Relaxed structures: AlAs0.5P0.5/In0.0625Ga0.9375P on GaAs(001)

Each layer is strained to the substrate's lattice, and an alloy is one quasirandom cell.

A superlattice of the two layers (Al24As14Ga22In2P34), relaxed in r2SCAN:
96
Lattice="7.9917 0 0 0 7.9917 0 0 0 32.295" pbc="T T T"
Al 3.992 0 0.645
Al 0.003 7.982 0.645
Al 0.038 4.006 0.68
Al 3.958 3.995 0.712
P 1.993 4.004 2.047
As 5.999 4.004 2.062
As 2 7.984 2.053
As 5.991 7.983 2.052
Al 1.996 2.048 3.397
Al 5.995 1.998 3.448
Al 2.033 5.944 3.428
Al 5.956 5.993 3.479
As 0.017 2.013 4.832
As 3.979 2.013 4.826
As 0.015 5.98 4.826
P 3.978 5.978 4.808
Al 3.992 4.047 6.206
Al 3.947 7.94 6.159
Al 0.051 7.989 6.209
Al 0.003 4 6.256
P 2.012 4.011 7.546
P 5.978 4.013 7.545
P 2.013 7.976 7.543
As 5.981 7.978 7.539
Al 2.042 1.998 8.834
Al 5.948 2.044 8.879
Al 1.999 5.994 8.878
Al 5.994 5.95 8.922
As 0.015 2.01 10.224
P 3.979 2.004 10.207
P 0.016 5.98 10.219
P 3.981 5.989 10.204
Al 3.945 4 11.517
Al 3.992 7.989 11.512
Al 0.052 4.046 11.604
Al 0.003 7.94 11.566
P 2.038 4.015 12.926
As 5.955 4.013 12.905
As 2.018 7.976 12.956
As 5.974 7.974 12.95
Al 5.97 2.02 14.307
Al 2.024 2.058 14.276
Al 2.075 5.936 14.331
Al 5.917 5.971 14.362
As 0.009 2.106 15.637
As 0.007 5.887 15.632
As 3.989 2.003 15.737
P 3.988 5.985 15.756
Ga 3.996 4.032 17.13
In 0.01 7.989 17.121
Ga 3.987 7.952 17.123
Ga 0 4.001 17.154
P 2.005 4.004 18.463
P 5.988 4.003 18.46
P 2.094 7.984 18.531
P 5.899 7.984 18.514
Ga 2.023 2.011 19.791
Ga 5.968 2.007 19.785
Ga 2.015 5.981 19.807
Ga 5.978 5.985 19.8
P 3.997 2.008 21.119
P 7.991 1.995 21.077
P 3.998 5.983 21.122
P 7.991 5.997 21.095
Ga 0 0.003 22.409
Ga 3.996 0.001 22.421
Ga 3.997 3.995 22.413
Ga 7.991 3.992 22.399
P 1.996 0.001 23.73
P 5.996 0.001 23.73
P 2.009 3.994 23.703
P 5.983 3.994 23.704
Ga 2.011 2.013 25.025
Ga 5.981 2.014 25.024
Ga 2.011 5.978 25.023
Ga 5.981 5.978 25.022
P 7.991 2.089 26.289
P 7.991 5.902 26.288
P 3.997 1.996 26.363
P 3.997 5.995 26.363
Ga 3.999 0.001 27.692
In 7.986 0 27.694
Ga 0 3.996 27.675
Ga 3.996 3.995 27.678
P 1.999 3.994 28.994
P 5.993 3.994 28.996
P 2.094 0 29.082
P 5.896 0.001 29.1
Ga 2.014 2.016 30.342
Ga 2.02 5.974 30.337
Ga 5.972 5.965 30.349
Ga 5.977 2.026 30.356
P 0.007 5.984 31.637
P 0.006 2.007 31.654
P 3.988 2.027 31.681
P 3.989 5.965 31.68
